Relaxed structures: P63/mmc Ti2AlN(0001) on Fd-3m MgCu2(100)

10 cells of Ti2AlN(0001) on 3 of MgCu2(100), with [1-100] along [011]; the film is strained by −1.0% and −4.8% in the plane and +1.8% along its normal. The learned potential PET-MAD placed the film on the substrate, for up to three pairs of terminations. DFT then relaxed up to 6 Å on each side of the interface, with the rest of the substrate held and the rest of the film rigid, and the same atoms of each slab alone.

The interface (20 Al, 42 Cu, 21 Mg, 20 N and 40 Ti atoms), relaxed in r2SCAN+rVV10:
143
Lattice="4.9071 0 0 0 14.7214 0 0 0 38.4" pbc="T T F"
Mg 2.453 4.9 6.963
Mg 2.453 9.807 6.963
Mg 2.453 14.714 6.963
Cu 0.003 1.243 7.726
Cu 0.002 3.662 7.726
Cu 0.003 6.15 7.726
Cu 0.002 8.569 7.726
Cu 0.003 11.057 7.726
Cu 0.002 13.476 7.726
Mg 2.45 2.449 8.601
Mg 2.45 7.356 8.601
Mg 2.45 12.263 8.601
Cu 1.223 4.904 9.437
Cu 3.679 4.904 9.43
Cu 1.223 9.811 9.437
Cu 3.679 9.811 9.43
Cu 1.223 14.718 9.437
Cu 3.679 14.718 9.43
Mg 4.905 2.451 10.308
Mg 4.905 7.359 10.308
Mg 4.905 12.266 10.308
Cu 2.455 1.221 11.159
Cu 2.454 3.681 11.158
Cu 2.455 6.128 11.159
Cu 2.454 8.588 11.158
Cu 2.455 11.035 11.159
Cu 2.454 13.495 11.158
Mg 4.905 -0.001 12.024
Mg 4.905 4.906 12.024
Mg 4.905 9.813 12.024
Cu 1.227 2.454 12.866
Cu 3.68 2.454 12.866
Cu 1.227 7.361 12.866
Cu 3.68 7.361 12.866
Cu 1.227 12.268 12.866
Cu 3.68 12.268 12.866
Mg 2.461 4.915 13.734
Mg 2.463 14.714 13.734
Mg 2.428 9.814 13.76
Cu 0.035 1.234 14.588
Cu 0.03 3.674 14.588
Cu 0.021 6.139 14.598
Cu 4.834 8.586 14.627
Cu 4.836 11.044 14.626
Cu 0.026 13.491 14.598
Mg 2.539 2.454 15.45
Mg 2.397 7.372 15.48
Mg 2.404 12.259 15.477
Cu 1.269 0.051 16.299
Cu 1.263 4.857 16.292
Cu 3.715 4.929 16.256
Cu 1.125 9.816 16.299
Cu 3.721 14.703 16.252
Cu 3.589 9.814 16.415
Mg 0.193 2.459 17.349
Mg 4.791 7.288 17.347
Mg 4.806 12.341 17.345
Cu 2.728 1.26 17.968
Cu 2.717 3.649 17.965
Cu 2.369 6.111 17.96
Cu 2.199 8.525 18.011
Cu 2.214 11.108 18.008
Cu 2.396 13.518 17.957
Ti 1.271 0.99 20.013
Ti 1.269 3.967 20.011
Ti 3.735 5.414 19.992
Ti 3.723 8.361 20.029
Ti 1.246 9.837 20.05
Ti 3.723 11.318 20.033
Ti 3.736 14.26 19.995
Ti 3.738 2.476 20.076
Ti 1.269 6.931 20.079
Ti 1.27 12.743 20.078
N 2.917 0.995 21.224
N 0.485 2.478 21.216
N 2.916 3.959 21.222
N 0.469 5.427 21.207
N 2.929 6.895 21.222
N 0.456 8.374 21.248
N 2.909 9.838 21.22
N 0.457 11.301 21.248
N 2.929 12.782 21.225
N 0.471 14.249 21.206
Ti 4.573 1 22.396
Ti 2.11 2.478 22.405
Ti 4.572 3.954 22.396
Ti 2.113 5.421 22.405
Ti 4.561 6.886 22.413
Ti 2.113 8.369 22.42
Ti 4.557 9.838 22.424
Ti 2.113 11.306 22.421
Ti 4.562 12.79 22.413
Ti 2.113 14.255 22.406
Al 1.322 1.006 24.678
Al 3.775 2.478 24.678
Al 1.322 3.95 24.678
Al 3.775 5.422 24.678
Al 1.322 6.894 24.678
Al 3.775 8.367 24.678
Al 1.322 9.839 24.678
Al 3.775 11.311 24.678
Al 1.322 12.783 24.678
Al 3.775 14.255 24.678
Ti 4.582 1.003 26.911
Ti 2.128 2.475 26.911
Ti 4.582 3.947 26.911
Ti 2.128 5.42 26.911
Ti 4.582 6.892 26.911
Ti 2.128 8.364 26.911
Ti 4.582 9.836 26.911
Ti 2.128 11.308 26.911
Ti 4.582 12.78 26.911
Ti 2.128 14.252 26.911
N 2.937 1.003 28.104
N 0.483 2.475 28.104
N 2.937 3.947 28.104
N 0.483 5.419 28.104
N 2.937 6.891 28.104
N 0.483 8.364 28.104
N 2.937 9.836 28.104
N 0.483 11.308 28.104
N 2.937 12.78 28.104
N 0.483 14.252 28.104
Ti 1.295 1.001 29.297
Ti 3.748 2.473 29.297
Ti 1.295 3.945 29.297
Ti 3.748 5.418 29.297
Ti 1.295 6.89 29.297
Ti 3.748 8.362 29.297
Ti 1.295 9.834 29.297
Ti 3.748 11.306 29.297
Ti 1.295 12.778 29.297
Ti 3.748 14.251 29.297
Al 4.551 0.999 31.549
Al 2.098 2.472 31.549
Al 4.551 3.944 31.549
Al 2.098 5.416 31.549
Al 4.551 6.888 31.549
Al 2.098 8.36 31.549
Al 4.551 9.832 31.549
Al 2.098 11.304 31.549
Al 4.551 12.777 31.549
Al 2.098 14.249 31.549

The strained slab of P63/mmc Ti2AlN(0001) alone (20 Al, 20 N and 40 Ti atoms), relaxed in r2SCAN+rVV10:
80
Lattice="4.9071 0 0 0 14.7214 0 0 0 25.6" pbc="T T F"
Ti 1.257 1.008 7.049
Ti 3.711 2.48 7.049
Ti 1.257 3.952 7.049
Ti 3.711 5.425 7.049
Ti 1.257 6.897 7.049
Ti 3.711 8.369 7.049
Ti 1.257 9.841 7.049
Ti 3.711 11.313 7.049
Ti 1.257 12.785 7.049
Ti 3.711 14.257 7.049
N 2.902 1.008 8.218
N 0.448 2.48 8.218
N 2.902 3.953 8.218
N 0.448 5.425 8.218
N 2.902 6.897 8.218
N 0.448 8.369 8.218
N 2.902 9.841 8.218
N 0.448 11.313 8.218
N 2.902 12.785 8.218
N 0.448 14.257 8.218
Ti 4.544 1.008 9.41
Ti 2.09 2.481 9.41
Ti 4.544 3.953 9.41
Ti 2.09 5.425 9.41
Ti 4.544 6.897 9.41
Ti 2.09 8.369 9.41
Ti 4.544 9.841 9.41
Ti 2.09 11.313 9.41
Ti 4.544 12.786 9.41
Ti 2.09 14.258 9.41
Al 1.297 1.01 11.678
Al 3.75 2.482 11.678
Al 1.297 3.954 11.678
Al 3.75 5.427 11.678
Al 1.297 6.899 11.678
Al 3.75 8.371 11.678
Al 1.297 9.843 11.678
Al 3.75 11.315 11.678
Al 1.297 12.787 11.678
Al 3.75 14.259 11.678
Ti 4.557 1.008 13.911
Ti 2.103 2.48 13.911
Ti 4.557 3.952 13.911
Ti 2.103 5.424 13.911
Ti 4.557 6.896 13.911
Ti 2.103 8.368 13.911
Ti 4.557 9.84 13.911
Ti 2.103 11.312 13.911
Ti 4.557 12.785 13.911
Ti 2.103 14.257 13.911
N 2.912 1.007 15.104
N 0.459 2.479 15.104
N 2.912 3.951 15.104
N 0.459 5.424 15.104
N 2.912 6.896 15.104
N 0.459 8.368 15.104
N 2.912 9.84 15.104
N 0.459 11.312 15.104
N 2.912 12.784 15.104
N 0.459 14.256 15.104
Ti 1.27 1.006 16.297
Ti 3.724 2.478 16.297
Ti 1.27 3.95 16.297
Ti 3.724 5.422 16.297
Ti 1.27 6.894 16.297
Ti 3.724 8.366 16.297
Ti 1.27 9.838 16.297
Ti 3.724 11.311 16.297
Ti 1.27 12.783 16.297
Ti 3.724 14.255 16.297
Al 4.526 1.004 18.549
Al 2.073 2.476 18.549
Al 4.526 3.948 18.549
Al 2.073 5.42 18.549
Al 4.526 6.892 18.549
Al 2.073 8.364 18.549
Al 4.526 9.837 18.549
Al 2.073 11.309 18.549
Al 4.526 12.781 18.549
Al 2.073 14.253 18.549

The interface (20 Al, 42 Cu, 21 Mg, 20 N and 40 Ti atoms), relaxed in r2SCAN+rVV10:
143
Lattice="4.9071 0 0 0 14.7214 0 0 0 38.4" pbc="T T F"
Cu 4.903 1.272 7.13
Cu 4.906 3.638 7.13
Cu 4.903 6.18 7.13
Cu 4.906 8.545 7.13
Cu 4.903 11.087 7.13
Cu 4.906 13.452 7.13
Mg 2.447 2.456 7.798
Mg 2.447 7.363 7.798
Mg 2.447 12.27 7.798
Cu 1.227 0 8.739
Cu 3.673 0 8.733
Cu 1.227 4.907 8.739
Cu 3.673 4.907 8.733
Cu 1.227 9.815 8.739
Cu 3.673 9.814 8.733
Mg 4.904 2.451 9.601
Mg 4.904 7.359 9.601
Mg 4.904 12.266 9.601
Cu 2.452 1.229 10.435
Cu 2.453 3.679 10.436
Cu 2.452 6.136 10.435
Cu 2.453 8.586 10.436
Cu 2.452 11.044 10.435
Cu 2.453 13.493 10.436
Mg 4.906 4.905 11.314
Mg 4.906 9.812 11.314
Mg 4.906 14.719 11.314
Cu 1.227 2.454 12.153
Cu 3.68 2.454 12.153
Cu 1.227 7.361 12.153
Cu 3.68 7.361 12.153
Cu 1.227 12.268 12.153
Cu 3.68 12.268 12.153
Mg 2.432 0.017 13.027
Mg 2.436 4.891 13.028
Mg 2.487 9.815 13.007
Cu 4.862 1.236 13.896
Cu 4.868 3.673 13.895
Cu 4.895 6.131 13.874
Cu 0.052 8.584 13.862
Cu 0.05 11.046 13.861
Cu 4.887 13.498 13.874
Mg 2.503 7.36 14.795
Mg 2.49 12.271 14.795
Mg 2.356 2.454 14.882
Cu 1.419 9.815 15.507
Cu 3.542 0.009 15.551
Cu 1.203 4.913 15.582
Cu 3.561 4.902 15.555
Cu 3.782 9.816 15.574
Cu 1.183 14.72 15.587
Mg 0.069 7.402 16.448
Mg 0.05 12.236 16.44
Mg 4.765 2.458 16.676
Cu 2.261 1.199 17.63
Cu 2.293 3.716 17.625
Cu 2.369 6.205 17.558
Cu 2.736 8.596 17.579
Cu 2.729 11.041 17.576
Cu 2.329 13.428 17.564
Mg 4.773 5.017 17.703
Mg 0.311 9.825 17.696
Mg 4.734 14.617 17.701
Ti 1.242 2.497 19.815
Ti 3.765 6.925 19.793
Ti 3.759 12.786 19.799
Ti 3.717 1.046 19.907
Ti 3.717 3.953 19.918
Ti 1.318 5.418 19.921
Ti 1.302 8.353 19.861
Ti 3.732 9.856 19.912
Ti 1.296 11.363 19.851
Ti 1.315 14.298 19.914
N 0.489 6.903 21.043
N 2.941 8.373 21.048
N 2.938 11.34 21.045
N 0.486 12.812 21.041
N 0.473 1.03 21.07
N 2.905 2.497 21.065
N 0.474 3.964 21.075
N 2.954 5.447 21.064
N 0.494 9.858 21.054
N 2.953 14.27 21.059
Ti 4.582 5.45 22.249
Ti 2.136 6.916 22.24
Ti 4.59 8.379 22.232
Ti 2.126 9.858 22.237
Ti 4.589 11.336 22.231
Ti 2.134 12.799 22.237
Ti 4.58 14.267 22.246
Ti 2.119 1.03 22.254
Ti 4.578 2.496 22.258
Ti 2.119 3.963 22.258
Al 3.793 1.025 24.511
Al 1.339 2.498 24.511
Al 3.793 3.97 24.511
Al 1.339 5.442 24.511
Al 3.793 6.914 24.511
Al 1.339 8.386 24.511
Al 3.793 9.858 24.511
Al 1.339 11.33 24.511
Al 3.793 12.803 24.511
Al 1.339 14.275 24.511
Ti 2.146 1.023 26.745
Ti 4.6 2.495 26.745
Ti 2.146 3.967 26.745
Ti 4.6 5.439 26.745
Ti 2.146 6.911 26.745
Ti 4.6 8.383 26.745
Ti 2.146 9.856 26.745
Ti 4.6 11.328 26.745
Ti 2.146 12.8 26.745
Ti 4.6 14.272 26.745
N 0.501 1.022 27.938
N 2.955 2.495 27.938
N 0.501 3.967 27.938
N 2.955 5.439 27.938
N 0.501 6.911 27.938
N 2.955 8.383 27.938
N 0.501 9.855 27.938
N 2.955 11.327 27.938
N 0.501 12.799 27.938
N 2.955 14.272 27.938
Ti 3.766 1.021 29.131
Ti 1.313 2.493 29.131
Ti 3.766 3.965 29.131
Ti 1.313 5.437 29.131
Ti 3.766 6.909 29.131
Ti 1.313 8.382 29.131
Ti 3.766 9.854 29.131
Ti 1.313 11.326 29.131
Ti 3.766 12.798 29.131
Ti 1.313 14.27 29.131
Al 2.115 1.019 31.383
Al 4.569 2.491 31.383
Al 2.115 3.963 31.383
Al 4.569 5.436 31.383
Al 2.115 6.908 31.383
Al 4.569 8.38 31.383
Al 2.115 9.852 31.383
Al 4.569 11.324 31.383
Al 2.115 12.796 31.383
Al 4.569 14.268 31.383

The interface (20 Al, 42 Cu, 21 Mg, 20 N and 40 Ti atoms), relaxed in r2SCAN+rVV10:
143
Lattice="4.9071 0 0 0 14.7214 0 0 0 38.4" pbc="T T F"
Mg 2.453 4.9 7.013
Mg 2.453 9.807 7.013
Mg 2.453 14.714 7.013
Cu 0.003 1.243 7.776
Cu 0.002 3.662 7.775
Cu 0.003 6.15 7.776
Cu 0.002 8.569 7.775
Cu 0.003 11.057 7.776
Cu 0.002 13.476 7.775
Mg 2.45 2.449 8.65
Mg 2.45 7.356 8.65
Mg 2.45 12.263 8.65
Cu 1.223 4.904 9.487
Cu 3.679 4.904 9.479
Cu 1.223 9.811 9.487
Cu 3.679 9.811 9.479
Cu 1.223 14.718 9.487
Cu 3.679 14.718 9.479
Mg 4.905 2.451 10.358
Mg 4.905 7.359 10.358
Mg 4.905 12.266 10.358
Cu 2.455 1.221 11.209
Cu 2.454 3.681 11.208
Cu 2.455 6.128 11.209
Cu 2.454 8.588 11.208
Cu 2.455 11.035 11.209
Cu 2.454 13.495 11.208
Mg 4.905 -0.001 12.073
Mg 4.905 4.906 12.073
Mg 4.905 9.813 12.073
Cu 1.227 2.454 12.915
Cu 3.68 2.454 12.915
Cu 1.227 7.361 12.915
Cu 3.68 7.361 12.915
Cu 1.227 12.268 12.915
Cu 3.68 12.268 12.915
Mg 2.462 0.009 13.781
Mg 2.426 4.906 13.821
Mg 2.464 9.806 13.78
Cu 0.024 1.231 14.642
Cu 0.028 8.584 14.641
Cu 0.019 11.043 14.63
Cu 0.015 13.494 14.63
Cu 4.848 3.681 14.694
Cu 4.849 6.134 14.692
Mg 2.398 7.357 15.546
Mg 2.549 12.268 15.492
Mg 2.392 2.458 15.551
Cu 3.711 0.048 16.305
Cu 3.718 9.771 16.301
Cu 1.277 9.89 16.312
Cu 1.27 14.646 16.312
Cu 1.127 4.91 16.401
Cu 3.574 4.907 16.438
Mg 0.188 12.269 17.308
Mg 4.795 2.405 17.371
Mg 4.806 7.413 17.363
Cu 2.368 1.16 18.043
Cu 2.392 8.652 18.036
Cu 2.711 11.079 18.021
Cu 2.698 13.454 18.018
Cu 2.252 3.595 18.099
Cu 2.259 6.228 18.095
Al 3.771 0.49 19.926
Al 3.771 9.367 19.924
Al 1.285 10.742 19.947
Al 1.284 13.848 19.943
Al 1.298 2.083 20.006
Al 3.766 3.455 20.001
Al 1.268 4.925 19.96
Al 3.765 6.407 20
Al 1.298 7.769 20.003
Al 3.777 12.288 19.967
Ti 2.1 0.522 22.223
Ti 4.544 1.977 22.216
Ti 4.55 4.93 22.208
Ti 4.545 7.882 22.215
Ti 2.1 9.336 22.221
Ti 4.555 10.816 22.19
Ti 2.097 12.291 22.218
Ti 4.555 13.763 22.189
Ti 2.095 3.468 22.254
Ti 2.095 6.39 22.254
N 0.452 0.51 23.407
N 2.905 1.986 23.421
N 0.446 3.455 23.419
N 2.911 4.929 23.431
N 0.446 6.404 23.419
N 2.906 7.872 23.419
N 0.453 9.348 23.407
N 2.908 10.818 23.399
N 0.45 12.29 23.398
N 2.909 13.762 23.4
Ti 3.717 0.508 24.604
Ti 1.26 1.981 24.612
Ti 3.718 3.456 24.616
Ti 1.258 4.929 24.617
Ti 3.718 6.403 24.615
Ti 1.26 7.878 24.612
Ti 3.717 9.35 24.604
Ti 1.262 10.819 24.599
Ti 3.718 12.29 24.596
Ti 1.262 13.76 24.599
Al 2.045 0.513 26.859
Al 4.499 1.985 26.859
Al 2.045 3.457 26.859
Al 4.499 4.929 26.859
Al 2.045 6.401 26.859
Al 4.499 7.873 26.859
Al 2.045 9.345 26.859
Al 4.499 10.818 26.859
Al 2.045 12.29 26.859
Al 4.499 13.762 26.859
Ti 3.694 0.513 29.099
Ti 1.241 1.985 29.099
Ti 3.694 3.457 29.099
Ti 1.241 4.929 29.099
Ti 3.694 6.401 29.099
Ti 1.241 7.874 29.099
Ti 3.694 9.346 29.099
Ti 1.241 10.818 29.099
Ti 3.694 12.29 29.099
Ti 1.241 13.762 29.099
N 0.43 0.512 30.292
N 2.883 1.985 30.292
N 0.43 3.457 30.292
N 2.883 4.929 30.292
N 0.43 6.401 30.292
N 2.883 7.873 30.292
N 0.43 9.345 30.292
N 2.883 10.817 30.292
N 0.43 12.29 30.292
N 2.883 13.762 30.292
Ti 2.067 0.51 31.487
Ti 4.521 1.982 31.487
Ti 2.067 3.454 31.487
Ti 4.521 4.926 31.487
Ti 2.067 6.398 31.487
Ti 4.521 7.87 31.487
Ti 2.067 9.342 31.487
Ti 4.521 10.815 31.487
Ti 2.067 12.287 31.487
Ti 4.521 13.759 31.487

The strained slab of P63/mmc Ti2AlN(0001) alone (20 Al, 20 N and 40 Ti atoms), relaxed in r2SCAN+rVV10:
80
Lattice="4.9071 0 0 0 14.7214 0 0 0 25.6" pbc="T T F"
Al 3.775 0.514 7.021
Al 1.321 1.986 7.021
Al 3.775 3.458 7.021
Al 1.321 4.931 7.022
Al 3.775 6.403 7.021
Al 1.321 7.875 7.021
Al 3.775 9.347 7.021
Al 1.321 10.819 7.021
Al 3.775 12.291 7.021
Al 1.321 13.763 7.021
Ti 2.116 0.514 9.278
Ti 4.569 1.986 9.278
Ti 2.116 3.458 9.278
Ti 4.57 4.93 9.278
Ti 2.116 6.402 9.278
Ti 4.57 7.874 9.278
Ti 2.116 9.347 9.278
Ti 4.57 10.819 9.278
Ti 2.116 12.291 9.278
Ti 4.57 13.763 9.278
N 0.47 0.513 10.485
N 2.923 1.986 10.485
N 0.47 3.458 10.485
N 2.923 4.93 10.485
N 0.47 6.402 10.485
N 2.923 7.874 10.485
N 0.47 9.346 10.485
N 2.923 10.819 10.485
N 0.47 12.291 10.485
N 2.924 13.763 10.485
Ti 3.731 0.513 11.672
Ti 1.277 1.986 11.672
Ti 3.731 3.458 11.672
Ti 1.278 4.93 11.672
Ti 3.731 6.402 11.672
Ti 1.278 7.874 11.672
Ti 3.731 9.346 11.672
Ti 1.277 10.819 11.672
Ti 3.731 12.291 11.672
Ti 1.278 13.763 11.672
Al 2.069 0.513 13.923
Al 4.523 1.985 13.923
Al 2.069 3.457 13.923
Al 4.523 4.929 13.923
Al 2.069 6.402 13.923
Al 4.523 7.874 13.923
Al 2.069 9.346 13.923
Al 4.523 10.818 13.923
Al 2.069 12.29 13.923
Al 4.523 13.762 13.923
Ti 3.718 0.513 16.164
Ti 1.265 1.985 16.164
Ti 3.718 3.457 16.164
Ti 1.265 4.93 16.164
Ti 3.718 6.402 16.164
Ti 1.265 7.874 16.164
Ti 3.718 9.346 16.164
Ti 1.265 10.818 16.164
Ti 3.718 12.29 16.164
Ti 1.265 13.762 16.164
N 0.453 0.513 17.356
N 2.907 1.985 17.356
N 0.453 3.457 17.356
N 2.907 4.929 17.356
N 0.453 6.401 17.356
N 2.907 7.874 17.356
N 0.453 9.346 17.356
N 2.907 10.818 17.356
N 0.453 12.29 17.356
N 2.907 13.762 17.356
Ti 2.091 0.51 18.552
Ti 4.545 1.982 18.552
Ti 2.091 3.454 18.552
Ti 4.545 4.926 18.552
Ti 2.091 6.399 18.552
Ti 4.545 7.871 18.552
Ti 2.091 9.343 18.552
Ti 4.545 10.815 18.552
Ti 2.091 12.287 18.552
Ti 4.545 13.759 18.552
